Relaxed structures from a DFT study of these cases:
- (cyclopentadienyl)tris(dimethylamido)hafnium adsorbed on a full inhibitor layer of bis(dimethylamino)dimethylsilane (bound by SiMe2(NMe2)2 → SiC4H12N* + C2H6N*; 1.3 per nm²), less one molecule per cell, on bare W(110)
- the reaction [C4H12NSi]* + HfCp(NMe2)3 → NMe2* + [C4H12NSi]Hf(C5H5)(NMe2)2* (HfCp(NMe2)3 = (cyclopentadienyl)tris(dimethylamido)hafnium) at a full inhibitor layer of bis(dimethylamino)dimethylsilane (bound by SiMe2(NMe2)2 → SiC4H12N* + C2H6N*; 1.3 per nm²) on bare W(110)
- the reaction HfCp(NMe2)3 → C11H22HfN3* + H* (by C-H scission; HfCp(NMe2)3 = (cyclopentadienyl)tris(dimethylamido)hafnium) at a full inhibitor layer of bis(dimethylamino)dimethylsilane (bound by SiMe2(NMe2)2 → SiC4H12N* + C2H6N*; 1.3 per nm²), less one molecule per cell, on bare W(110)
- the reaction HfCp(NMe2)3 → C11H22HfN3* + H* (by C-H scission; HfCp(NMe2)3 = (cyclopentadienyl)tris(dimethylamido)hafnium) at a full inhibitor layer of bis(dimethylamino)dimethylsilane (bound by SiMe2(NMe2)2 → SiC4H12N* + C2H6N*; 1.3 per nm²) on bare W(110)
- the reaction HfCp(NMe2)3 → Hf(C5H5)(NMe2)2* + NMe2* (HfCp(NMe2)3 = (cyclopentadienyl)tris(dimethylamido)hafnium) at a full inhibitor layer of bis(dimethylamino)dimethylsilane (bound by SiMe2(NMe2)2 → SiC4H12N* + C2H6N*; 1.3 per nm²) on bare W(110)
- (cyclopentadienyl)tris(dimethylamido)hafnium adsorbed on a full inhibitor layer of bis(dimethylamino)dimethylsilane (bound by SiMe2(NMe2)2 → SiC4H12N* + C2H6N*; 1.3 per nm²) on bare W(110)

They can include metastable forms and reference structures, such as a clean host or a free molecule. Learned potentials proposed many of the starting structures, and made any amorphous part.

A slab (C12H36N4Si2W84), relaxed in r2SCAN+rVV10 with the first 42 atoms held:
138
Lattice="12.9382 0 0 -5.9863 11.47 0 0 0 25" pbc="T T F"
W 3.862 0.273 6
W 11.586 0.819 6
W 6.373 1.365 6
W 1.159 1.912 6
W 8.883 2.458 6
W 3.669 3.004 6
W -1.545 3.55 6
W 6.179 4.096 6
W 0.965 4.643 6
W 8.69 5.189 6
W 3.476 5.735 6
W -1.738 6.281 6
W 5.986 6.827 6
W 0.772 7.374 6
W 8.497 7.92 6
W 3.283 8.466 6
W -1.931 9.012 6
W 5.793 9.558 6
W 0.579 10.104 6
W -4.635 10.651 6
W 3.09 11.197 6
W 0 0 8.235
W 7.724 0.546 8.235
W 2.51 1.092 8.235
W 10.235 1.639 8.235
W 5.021 2.185 8.235
W -0.193 2.731 8.235
W 7.531 3.277 8.235
W 2.317 3.823 8.235
W 10.042 4.37 8.235
W 4.828 4.916 8.235
W -0.386 5.462 8.235
W 7.338 6.008 8.235
W 2.124 6.554 8.235
W -3.09 7.101 8.235
W 4.635 7.647 8.235
W -0.579 8.193 8.235
W 7.145 8.739 8.235
W 1.931 9.285 8.235
W -3.283 9.832 8.235
W 4.441 10.378 8.235
W -0.772 10.924 8.235
W -1.733 6.273 10.444
W 3.842 0.249 10.507
W 11.578 0.801 10.48
W 6.38 1.372 10.484
W 1.156 1.907 10.461
W 8.883 2.443 10.474
W 3.661 2.982 10.466
W -1.54 3.548 10.459
W 6.189 4.103 10.472
W 0.971 4.645 10.465
W 8.691 5.189 10.482
W 3.476 5.739 10.456
W 5.987 6.832 10.459
W 0.779 7.384 10.465
W 8.499 7.927 10.488
W 3.291 8.479 10.476
W -1.94 9.002 10.479
W 5.792 9.557 10.469
W 0.569 10.124 10.475
W -4.625 10.665 10.5
W 3.078 11.192 10.484
W 0.016 0.001 12.605
W 10.254 1.647 12.591
W 5.011 2.206 12.594
W -0.184 2.726 12.61
W 2.293 3.851 12.579
W 10.085 4.384 12.604
W 4.787 4.935 12.581
W -0.375 5.475 12.602
W 2.114 6.572 12.643
W 4.611 7.628 12.608
W -0.555 8.195 12.592
W 7.114 8.722 12.588
W -0.762 10.912 12.642
W 7.73 0.589 12.736
W 7.501 3.306 12.695
W 7.366 5.98 12.712
W -3.108 7.104 12.671
W 1.93 9.288 12.662
W 2.506 1.104 12.804
W 4.462 10.377 12.772
W -3.254 9.832 12.868
N 7.529 4.605 14.487
N -3.262 8.118 14.535
H 7.593 1.477 14.745
H 9.671 4.729 14.749
H 5.45 4.633 14.935
H 7.661 8.687 14.852
Si 2.557 10.442 14.861
N 2.746 1.513 15.014
H 4.806 2.047 14.995
H -1.2 8.144 15.045
H 7.969 6.956 15.148
N 4.393 10.435 15.057
Si -2.937 11.145 15.118
H 10.739 1.049 15.25
H 3.654 3.393 15.226
C 8.396 7.959 15.242
H -0.401 11.153 15.188
H 1.333 3.042 15.346
C 8.74 4.519 15.314
H 4.416 8.325 15.3
C 6.414 4.549 15.445
C 7.983 0.703 15.458
H 0.678 1.407 15.455
C 3.858 2.348 15.473
C -2.163 7.833 15.471
H 12.118 0.006 15.565
H 5.955 9.145 15.612
C 11.037 0.102 15.705
C 1.54 2.023 15.697
H -2.095 6.761 15.682
C 4.876 9.218 15.735
H 8.829 3.532 15.779
C -1.224 11.019 15.9
H 8.804 1.204 15.972
H 6.42 3.606 16.011
H 8.735 5.276 16.113
H 2.246 8.282 16.123
H 7.165 0.548 16.163
H 6.485 5.38 16.161
H 8.492 8.186 16.309
H 0.845 9.336 16.252
C 1.934 9.318 16.256
H -1.11 10.028 16.331
H -2.295 8.363 16.422
H -5.067 10.588 16.455
H 4.002 2.258 16.559
C -4.001 10.714 16.638
H 4.901 0.273 16.709
H 10.821 0.124 16.783
H 1.687 2.046 16.783
H 4.638 9.252 16.806
H -3.629 9.805 17.108
H 2.28 9.681 17.231
H 2.114 0.042 17.374

A slab (C23H59HfN7Si2W84), relaxed in r2SCAN+rVV10 with the first 42 atoms held:
176
Lattice="12.9382 0 0 -5.9863 11.47 0 0 0 30" pbc="T T F"
W 3.862 0.273 6
W 11.586 0.819 6
W 6.373 1.365 6
W 1.159 1.912 6
W 8.883 2.458 6
W 3.669 3.004 6
W -1.545 3.55 6
W 6.179 4.096 6
W 0.965 4.643 6
W 8.69 5.189 6
W 3.476 5.735 6
W -1.738 6.281 6
W 5.986 6.827 6
W 0.772 7.374 6
W 8.497 7.92 6
W 3.283 8.466 6
W -1.931 9.012 6
W 5.793 9.558 6
W 0.579 10.104 6
W -4.635 10.651 6
W 3.09 11.197 6
W 0 0 8.235
W 7.724 0.546 8.235
W 2.51 1.092 8.235
W 10.235 1.639 8.235
W 5.021 2.185 8.235
W -0.193 2.731 8.235
W 7.531 3.277 8.235
W 2.317 3.823 8.235
W 10.042 4.37 8.235
W 4.828 4.916 8.235
W -0.386 5.462 8.235
W 7.338 6.008 8.235
W 2.124 6.554 8.235
W -3.09 7.101 8.235
W 4.635 7.647 8.235
W -0.579 8.193 8.235
W 7.145 8.739 8.235
W 1.931 9.285 8.235
W -3.283 9.832 8.235
W 4.441 10.378 8.235
W -0.772 10.924 8.235
W -1.737 6.271 10.433
W 5.986 6.837 10.449
W 3.851 0.248 10.513
W 11.582 0.8 10.475
W 6.37 1.381 10.461
W 1.17 1.92 10.481
W 8.881 2.443 10.474
W 3.654 2.985 10.47
W -1.54 3.54 10.452
W 6.189 4.105 10.472
W 0.976 4.647 10.471
W 8.687 5.184 10.485
W 3.469 5.73 10.463
W 0.777 7.397 10.459
W 8.499 7.927 10.487
W 3.278 8.479 10.489
W -1.943 9.002 10.481
W 5.802 9.557 10.467
W 0.577 10.122 10.486
W -4.62 10.669 10.502
W 3.087 11.186 10.481
W 4.836 4.92 12.547
W 0.029 0.014 12.611
W 10.242 1.643 12.613
W 5.048 2.195 12.583
W -0.196 2.729 12.606
W 10.078 4.382 12.601
W -0.427 5.471 12.563
W 4.642 7.614 12.598
W -0.587 8.195 12.568
W 7.121 8.722 12.583
W 7.744 0.579 12.676
W 7.531 3.273 12.727
W 2.274 3.884 12.703
W 7.364 5.967 12.724
W 2.135 6.557 12.675
W -3.122 7.108 12.667
W 1.92 9.261 12.728
W 4.469 10.369 12.734
W -0.759 10.913 12.656
W 2.52 1.125 12.805
W -3.249 9.827 12.884
N 7.619 4.563 14.504
N 2.13 5.362 14.526
N -3.283 8.09 14.545
H 9.756 4.828 14.705
H 1.539 8.39 14.706
H 0.019 5.033 14.772
Si 2.573 10.867 14.82
H 7.635 8.638 14.881
N 2.785 1.441 15.041
H 4.853 1.928 15.044
H 5.588 4.319 14.989
H 4.155 5.784 14.978
H -1.221 8.115 15.023
N 4.384 10.489 15.011
Si -2.911 11.078 15.124
H 10.833 1.071 15.198
H 7.966 6.915 15.181
H 4.306 8.391 15.247
H 3.735 3.288 15.261
C 8.859 4.51 15.283
C 0.897 5.511 15.252
C 8.383 7.923 15.266
H -0.383 11.275 15.309
H 1.359 2.946 15.351
C 1.772 9.221 15.422
H 6.211 11.436 15.405
H 0.728 1.312 15.507
C 3.911 2.245 15.514
C 6.548 4.407 15.496
C 3.188 5.711 15.48
C -2.179 7.812 15.467
C 11.13 0.107 15.62
H 0.687 6.536 15.578
C 1.586 1.944 15.725
H 9.023 3.503 15.68
H -2.111 6.741 15.7
H 5.852 9.141 15.656
C 4.769 9.262 15.715
H 2.986 6.686 15.946
H 0.817 9.491 15.867
C -1.214 10.983 15.963
H 6.695 3.495 16.094
H 8.834 5.221 16.127
H 6.521 5.271 16.178
H 2.408 8.761 16.18
H 8.774 1.424 16.294
H -1.244 2.678 16.323
H 1 4.889 16.263
H 3.235 4.967 16.287
H 8.493 8.154 16.332
H -1.037 9.956 16.273
C 8.229 0.481 16.358
H 7.168 0.716 16.43
H -2.301 8.359 16.41
H -5.042 10.527 16.495
H 4.039 2.142 16.603
H 10.98 0.127 16.709
C -3.973 10.657 16.665
H 1.741 1.991 16.814
H -1.349 4.358 16.83
H 4.477 9.308 16.777
H 4.819 0.137 16.863
H -3.596 9.753 17.145
C -1.438 3.317 17.191
H 2.544 11.424 17.274
H -3.836 11.466 17.391
H 10.456 3.188 17.502
H -0.528 8.299 17.812
H -0.305 0.969 18.13
H 3.695 3.855 18.056
H -2.603 6.944 18.167
N -0.517 3.06 18.297
H 1.023 7.615 18.269
Hf 0.602 4.701 18.378
N -0.618 6.311 18.526
C -0.037 7.642 18.541
C -0.651 1.732 18.84
C 3.017 4.144 18.843
H -2.441 5.33 18.883
C -2.024 6.338 18.877
H 3.221 6.364 18.882
H 11.238 1.509 19.078
C 2.779 5.469 19.297
H 2.203 2.196 19.53
H -0.127 8.117 19.53
C 2.25 3.269 19.642
H -0.067 1.636 19.755
H -2.174 6.771 19.877
C 1.857 5.412 20.365
C 1.505 4.049 20.563
H 1.461 6.254 20.91
H 0.816 3.676 21.306

A slab (C23H59HfN7Si2W84), relaxed in r2SCAN+rVV10 with the first 42 atoms held:
176
Lattice="12.9382 0 0 -5.9863 11.47 0 0 0 30" pbc="T T F"
W 3.862 0.273 6
W 11.586 0.819 6
W 6.373 1.365 6
W 1.159 1.912 6
W 8.883 2.458 6
W 3.669 3.004 6
W -1.545 3.55 6
W 6.179 4.096 6
W 0.965 4.643 6
W 8.69 5.189 6
W 3.476 5.735 6
W -1.738 6.281 6
W 5.986 6.827 6
W 0.772 7.374 6
W 8.497 7.92 6
W 3.283 8.466 6
W -1.931 9.012 6
W 5.793 9.558 6
W 0.579 10.104 6
W -4.635 10.651 6
W 3.09 11.197 6
W 0 0 8.235
W 7.724 0.546 8.235
W 2.51 1.092 8.235
W 10.235 1.639 8.235
W 5.021 2.185 8.235
W -0.193 2.731 8.235
W 7.531 3.277 8.235
W 2.317 3.823 8.235
W 10.042 4.37 8.235
W 4.828 4.916 8.235
W -0.386 5.462 8.235
W 7.338 6.008 8.235
W 2.124 6.554 8.235
W -3.09 7.101 8.235
W 4.635 7.647 8.235
W -0.579 8.193 8.235
W 7.145 8.739 8.235
W 1.931 9.285 8.235
W -3.283 9.832 8.235
W 4.441 10.378 8.235
W -0.772 10.924 8.235
W -1.537 3.544 10.448
W -1.734 6.272 10.437
W 5.989 6.834 10.447
W 3.842 0.252 10.509
W 11.579 0.799 10.479
W 6.379 1.37 10.486
W 1.167 1.919 10.48
W 8.881 2.439 10.47
W 3.658 2.978 10.478
W 6.186 4.101 10.471
W 0.982 4.65 10.482
W 8.689 5.186 10.478
W 3.471 5.728 10.465
W 0.78 7.39 10.458
W 8.5 7.926 10.485
W 3.287 8.473 10.474
W -1.942 9.002 10.473
W 5.795 9.559 10.469
W 0.569 10.126 10.471
W -4.626 10.668 10.501
W 3.081 11.189 10.486
W 4.83 4.928 12.55
W 0.021 0.002 12.612
W 10.264 1.639 12.584
W 5.016 2.207 12.604
W -0.192 2.721 12.608
W 10.077 4.375 12.593
W -0.423 5.476 12.571
W 4.628 7.622 12.592
W -0.558 8.199 12.576
W 7.117 8.725 12.586
W -0.757 10.906 12.631
W 7.727 0.585 12.741
W 7.522 3.295 12.685
W 2.258 3.886 12.708
W 7.365 5.97 12.715
W 2.141 6.579 12.713
W -3.117 7.11 12.655
W 1.929 9.273 12.661
W 2.51 1.113 12.807
W 4.461 10.372 12.771
W -3.25 9.821 12.869
N 7.631 4.555 14.486
N 2.045 5.342 14.499
N -3.304 8.093 14.531
H 7.698 1.54 14.666
H 9.784 4.806 14.659
H -0.092 5.057 14.697
H 7.611 8.659 14.812
Si 2.526 10.442 14.848
H 4.926 1.791 14.936
N 2.833 1.427 15.028
H 5.608 4.335 15.009
H 4.076 5.629 15.028
H 3.883 3.229 15.135
H 7.919 6.927 15.125
H -1.258 8.146 15.081
N 4.363 10.459 15.058
Si -2.951 11.054 15.129
H 10.625 1.077 15.207
C 8.877 4.533 15.25
C 8.345 7.934 15.214
C 0.795 5.416 15.266
H 4.43 8.361 15.337
H -0.428 10.968 15.302
C 7.933 0.717 15.4
C 4.016 2.19 15.424
H 1.497 3.006 15.362
C 6.576 4.418 15.497
C 3.096 5.571 15.503
C -2.217 7.775 15.466
H 12.036 0.107 15.613
H 0.79 1.41 15.566
H 0.61 6.437 15.62
H -2.121 6.692 15.589
H 5.949 9.214 15.647
C 10.946 0.157 15.702
C 1.684 2.002 15.746
H 9.041 3.554 15.725
C 4.867 9.268 15.762
H 7.021 0.6 15.984
H 8.698 1.172 16.037
H 2.935 6.522 16.026
C -1.273 10.869 15.99
H -1.46 2.918 16.107
H 6.729 3.514 16.109
H 0.822 4.75 16.139
H 8.869 5.288 16.051
H 6.568 5.288 16.172
H 2.205 8.337 16.172
H 3.089 4.779 16.265
H 8.42 8.172 16.28
C 1.933 9.382 16.309
H 0.848 9.438 16.377
H -1.207 9.875 16.424
H -5.138 10.557 16.406
H 4.193 2.137 16.509
H -2.388 8.222 16.455
C -4.076 10.667 16.625
H 4.844 0.116 16.807
H 10.667 0.203 16.767
H 1.878 2.06 16.826
H 4.622 9.317 16.833
C -1.326 3.199 17.143
H -1.687 5.393 17.079
H -3.735 9.755 17.117
H 2.358 9.734 17.256
H 2.028 0 17.358
C -1.394 4.525 17.65
H 8 6.515 18.053
H 12.214 1.298 18.151
C -0.894 2.363 18.212
H 7.427 0.02 18.266
H 6.987 1.724 18.286
H -3.209 6.404 18.422
H 6.491 4.676 18.733
Hf 9.782 3.094 18.79
C 8.735 6.151 18.787
C 7.495 0.942 18.857
C -1.072 4.505 19.017
N 8.6 4.726 18.997
H 3.631 10.784 19.043
N 8.876 1.299 19.122
C -0.784 3.161 19.385
C 7.258 4.422 19.479
C 9.588 0.182 19.719
H 7.152 3.363 19.726
H -1.082 5.351 19.688
H 8.558 6.706 19.72
H 6.934 0.778 19.791
H 10.618 0.456 19.96
H -0.458 2.827 20.358
H 7.036 4.986 20.395
H 3.123 11.326 20.653

A slab (C17H41HfN5SiW84), relaxed in r2SCAN+rVV10 with the first 42 atoms held:
149
Lattice="12.9382 0 0 -5.9863 11.47 0 0 0 27.5" pbc="T T F"
W 3.862 0.273 6
W 11.586 0.819 6
W 6.373 1.365 6
W 1.159 1.912 6
W 8.883 2.458 6
W 3.669 3.004 6
W -1.545 3.55 6
W 6.179 4.096 6
W 0.965 4.643 6
W 8.69 5.189 6
W 3.476 5.735 6
W -1.738 6.281 6
W 5.986 6.827 6
W 0.772 7.374 6
W 8.497 7.92 6
W 3.283 8.466 6
W -1.931 9.012 6
W 5.793 9.558 6
W 0.579 10.104 6
W -4.635 10.651 6
W 3.09 11.197 6
W 0 0 8.235
W 7.724 0.546 8.235
W 2.51 1.092 8.235
W 10.235 1.639 8.235
W 5.021 2.185 8.235
W -0.193 2.731 8.235
W 7.531 3.277 8.235
W 2.317 3.823 8.235
W 10.042 4.37 8.235
W 4.828 4.916 8.235
W -0.386 5.462 8.235
W 7.338 6.008 8.235
W 2.124 6.554 8.235
W -3.09 7.101 8.235
W 4.635 7.647 8.235
W -0.579 8.193 8.235
W 7.145 8.739 8.235
W 1.931 9.285 8.235
W -3.283 9.832 8.235
W 4.441 10.378 8.235
W -0.772 10.924 8.235
W -1.738 6.283 10.445
W 3.853 0.269 10.476
W 11.579 0.809 10.478
W 6.378 1.371 10.487
W 1.165 1.92 10.474
W 8.876 2.436 10.467
W 3.67 2.997 10.46
W -1.538 3.563 10.471
W 6.187 4.104 10.479
W 0.967 4.63 10.479
W 8.686 5.179 10.482
W 3.465 5.721 10.476
W 5.992 6.836 10.465
W 0.771 7.361 10.48
W 8.488 7.911 10.483
W 3.298 8.481 10.468
W -1.926 9.01 10.468
W 5.789 9.559 10.472
W 0.575 10.117 10.471
W -4.642 10.643 10.465
W 3.083 11.191 10.494
W 2.523 1.054 12.605
W 10.224 1.641 12.587
W 5.002 2.181 12.616
W 10.052 4.379 12.558
W 4.823 4.906 12.569
W 2.153 6.595 12.629
W -3.071 7.094 12.613
W 4.655 7.638 12.603
W -0.59 8.215 12.621
W 7.147 8.709 12.645
W -3.303 9.808 12.638
W -0.785 10.921 12.625
W -5.968 11.446 12.6
W 7.709 0.583 12.741
W -0.195 2.711 12.696
W 7.494 3.3 12.704
W 7.385 6.008 12.73
W 1.91 9.285 12.653
W 2.323 3.8 12.756
W -0.402 5.485 12.773
W 4.457 10.376 12.798
N 7.465 4.655 14.474
C 1.482 5.407 14.559
C 0.949 3.12 14.716
H 3.126 3.826 14.655
C -0.315 3.913 14.718
H 7.559 1.441 14.814
H 5.358 4.58 14.84
H 9.58 4.774 14.803
C 0.018 5.355 14.846
H 2.008 6.333 14.873
Si 2.518 10.412 14.868
C 2.072 4.089 15.006
N 4.36 10.525 15.077
H 10.449 1.169 15.225
H 0.982 2.123 15.153
H -1.194 3.533 15.223
C 6.313 4.632 15.384
C 8.636 4.695 15.365
H 4.572 8.44 15.387
H 11.968 0.316 15.534
C 7.765 0.586 15.503
H -0.41 5.948 15.648
H 6.045 9.386 15.628
C 10.882 0.275 15.69
H 4.248 0.808 15.687
C 4.962 9.379 15.785
H 6.807 0.338 15.963
H 6.348 3.747 16.037
H 8.677 3.791 15.99
H 6.297 5.536 16.008
H 8.606 5.581 16.014
H 2.357 8.235 16.127
H 0.857 9.162 16.188
C 1.945 9.237 16.243
H 8.432 1.011 16.26
H -3.857 11.178 16.279
H 4.668 2.343 16.442
C 4.201 1.366 16.634
H 10.669 0.295 16.769
H 4.744 9.433 16.861
N 2.828 1.525 17.091
C 2.16 0.25 17.235
H -0.337 2.154 17.198
Hf 2.308 3.463 17.175
H 2.223 9.624 17.231
H 2.568 6.219 17.318
H 4.306 6.519 17.257
H 4.821 0.849 17.381
H -1.454 3.486 17.513
H 1.135 0.388 17.586
C 3.514 6.033 17.845
C -0.578 2.952 17.909
N 3.751 4.608 17.994
H -3.307 11.079 17.962
N 0.548 3.844 18.095
H 5.844 4.782 18.242
H -0.608 5.541 18.588
C 4.968 4.318 18.716
H 5.138 3.24 18.763
H 3.449 6.544 18.816
H -0.878 2.475 18.854
C 0.216 4.933 18.989
H 1.075 5.588 19.142
H 4.917 4.696 19.747
H -0.101 4.562 19.974

A slab (C17H41HfN5SiW84), relaxed in r2SCAN+rVV10 with the first 42 atoms held:
149
Lattice="12.9382 0 0 -5.9863 11.47 0 0 0 27.5" pbc="T T F"
W 3.862 0.273 6
W 11.586 0.819 6
W 6.373 1.365 6
W 1.159 1.912 6
W 8.883 2.458 6
W 3.669 3.004 6
W -1.545 3.55 6
W 6.179 4.096 6
W 0.965 4.643 6
W 8.69 5.189 6
W 3.476 5.735 6
W -1.738 6.281 6
W 5.986 6.827 6
W 0.772 7.374 6
W 8.497 7.92 6
W 3.283 8.466 6
W -1.931 9.012 6
W 5.793 9.558 6
W 0.579 10.104 6
W -4.635 10.651 6
W 3.09 11.197 6
W 0 0 8.235
W 7.724 0.546 8.235
W 2.51 1.092 8.235
W 10.235 1.639 8.235
W 5.021 2.185 8.235
W -0.193 2.731 8.235
W 7.531 3.277 8.235
W 2.317 3.823 8.235
W 10.042 4.37 8.235
W 4.828 4.916 8.235
W -0.386 5.462 8.235
W 7.338 6.008 8.235
W 2.124 6.554 8.235
W -3.09 7.101 8.235
W 4.635 7.647 8.235
W -0.579 8.193 8.235
W 7.145 8.739 8.235
W 1.931 9.285 8.235
W -3.283 9.832 8.235
W 4.441 10.378 8.235
W -0.772 10.924 8.235
W -1.739 6.283 10.447
W 3.853 0.269 10.477
W 11.581 0.812 10.482
W 6.379 1.37 10.485
W 1.167 1.922 10.478
W 8.877 2.436 10.467
W 3.672 2.995 10.452
W -1.537 3.562 10.473
W 6.187 4.105 10.478
W 0.96 4.632 10.477
W 8.686 5.179 10.482
W 3.465 5.718 10.476
W 5.991 6.836 10.466
W 0.771 7.362 10.473
W 8.488 7.909 10.483
W 3.299 8.481 10.466
W -1.928 9.01 10.467
W 5.79 9.559 10.472
W 0.574 10.118 10.47
W -4.643 10.645 10.466
W 3.084 11.192 10.494
W 2.526 1.062 12.603
W 10.227 1.643 12.592
W 4.999 2.184 12.61
W 10.054 4.378 12.559
W 4.816 4.908 12.576
W 2.148 6.604 12.62
W -3.082 7.096 12.616
W 4.652 7.639 12.603
W -0.597 8.216 12.611
W 7.149 8.711 12.644
W 1.902 9.284 12.647
W -3.302 9.807 12.639
W -0.785 10.923 12.627
W -5.969 11.448 12.606
W 7.71 0.582 12.745
W -0.19 2.706 12.724
W 7.496 3.3 12.699
W -0.393 5.479 12.745
W 7.38 6.004 12.735
W 2.332 3.81 12.771
W 4.453 10.376 12.793
N 7.449 4.632 14.476
C 1.446 5.409 14.56
H 7.577 1.472 14.763
C 0.928 3.111 14.798
C -0.357 3.878 14.795
H 5.338 4.531 14.821
H 9.558 4.776 14.817
C 2.074 4.067 14.878
C -0.034 5.338 14.863
H 1.986 6.325 14.873
Si 2.479 10.41 14.862
N 4.321 10.474 15.066
H 10.489 1.108 15.247
H 1.013 2.125 15.232
H -1.26 3.493 15.259
C 6.288 4.58 15.376
C 8.613 4.678 15.375
H -0.6 6.072 15.423
H 4.449 8.378 15.351
C 7.774 0.62 15.462
H 2.921 3.899 15.539
H 11.969 0.19 15.556
H 5.963 9.262 15.595
C 10.883 0.192 15.702
C 4.882 9.297 15.755
H 6.814 0.416 15.941
H 6.314 3.68 16.009
H 8.662 3.769 15.992
H 6.261 5.47 16.018
H 8.566 5.556 16.034
H 8.466 1.044 16.195
H 3.737 5.722 16.236
H 2.169 8.254 16.171
H 0.755 9.309 16.215
C 1.847 9.291 16.259
H 10.665 0.2 16.781
H 4.671 9.348 16.832
Hf 0.837 4.555 16.986
H -0.516 1.901 17.122
H 0.89 0.825 17.214
H 2.16 9.677 17.237
C 3.611 6.016 17.28
H -2.263 6.6 17.256
H 3.879 7.079 17.35
H -0.58 7.162 17.277
C 0.357 1.642 17.728
N 2.258 5.793 17.752
C -1.312 6.544 17.808
N 1.198 2.8 17.939
H 4.35 5.461 17.881
N -0.838 5.181 17.965
H 2.956 1.697 18.349
H 10.197 4.353 18.388
H -0.019 1.236 18.68
C 2.328 2.486 18.79
C -1.726 4.416 18.813
H -1.474 7.018 18.787
H 2.948 3.371 18.942
H 2.217 7.545 18.937
H -1.35 3.402 18.951
C 2.066 6.46 19.032
H 1.062 6.281 19.415
H 1.999 2.127 19.776
H -1.824 4.876 19.808
H 2.786 6.094 19.78

A slab (C6H18N2SiW84), relaxed in r2SCAN+rVV10 with the first 42 atoms held:
111
Lattice="12.9382 0 0 -5.9863 11.47 0 0 0 25" pbc="T T F"
W 3.862 0.273 6
W 11.586 0.819 6
W 6.373 1.365 6
W 1.159 1.912 6
W 8.883 2.458 6
W 3.669 3.004 6
W -1.545 3.55 6
W 6.179 4.096 6
W 0.965 4.643 6
W 8.69 5.189 6
W 3.476 5.735 6
W -1.738 6.281 6
W 5.986 6.827 6
W 0.772 7.374 6
W 8.497 7.92 6
W 3.283 8.466 6
W -1.931 9.012 6
W 5.793 9.558 6
W 0.579 10.104 6
W -4.635 10.651 6
W 3.09 11.197 6
W 0 0 8.235
W 7.724 0.546 8.235
W 2.51 1.092 8.235
W 10.235 1.639 8.235
W 5.021 2.185 8.235
W -0.193 2.731 8.235
W 7.531 3.277 8.235
W 2.317 3.823 8.235
W 10.042 4.37 8.235
W 4.828 4.916 8.235
W -0.386 5.462 8.235
W 7.338 6.008 8.235
W 2.124 6.554 8.235
W -3.09 7.101 8.235
W 4.635 7.647 8.235
W -0.579 8.193 8.235
W 7.145 8.739 8.235
W 1.931 9.285 8.235
W -3.283 9.832 8.235
W 4.441 10.378 8.235
W -0.772 10.924 8.235
W 3.859 0.271 10.471
W 11.576 0.802 10.479
W 6.381 1.372 10.481
W 1.157 1.913 10.468
W 8.881 2.442 10.477
W 3.668 2.998 10.465
W -1.54 3.552 10.465
W 6.187 4.103 10.48
W 0.967 4.642 10.475
W 8.686 5.184 10.481
W 3.473 5.733 10.466
W -1.736 6.285 10.463
W 5.99 6.834 10.47
W 0.776 7.376 10.467
W 8.489 7.911 10.48
W 3.296 8.477 10.473
W -1.932 9.013 10.468
W 5.793 9.557 10.469
W 0.576 10.118 10.471
W -4.638 10.649 10.474
W 3.082 11.192 10.487
W 2.511 1.101 12.637
W 10.251 1.651 12.599
W 4.99 2.186 12.621
W -0.175 2.721 12.634
W 2.3 3.816 12.643
W 10.086 4.377 12.602
W 4.784 4.912 12.595
W -0.371 5.469 12.635
W 2.115 6.57 12.63
W -3.075 7.095 12.633
W 4.64 7.646 12.606
W -0.582 8.194 12.629
W 7.153 8.712 12.635
W 1.92 9.283 12.645
W -3.292 9.819 12.634
W -0.787 10.926 12.617
W -5.968 11.464 12.613
W 7.717 0.587 12.742
W 7.487 3.306 12.696
W 7.383 6.003 12.726
W 4.461 10.385 12.786
N 7.433 4.638 14.464
H 7.572 1.461 14.737
H 5.309 4.578 14.818
H 9.555 4.701 14.821
Si 2.517 10.408 14.862
N 4.356 10.5 15.055
H 10.507 1.141 15.238
H 4.505 8.402 15.347
C 7.783 0.61 15.438
C 6.267 4.601 15.363
C 8.597 4.665 15.365
H 11.99 0.244 15.57
H 6.011 9.304 15.586
C 10.902 0.23 15.697
C 4.929 9.326 15.747
H 6.826 0.397 15.917
H 6.275 3.695 15.984
H 8.608 3.773 16.004
H 6.258 5.483 16.015
H 8.585 5.561 15.998
H 2.236 8.226 16.097
H 8.467 1.055 16.166
H 0.807 9.251 16.191
C 1.899 9.254 16.227
H 10.667 0.239 16.77
H 4.719 9.375 16.822
H 2.214 9.617 17.211
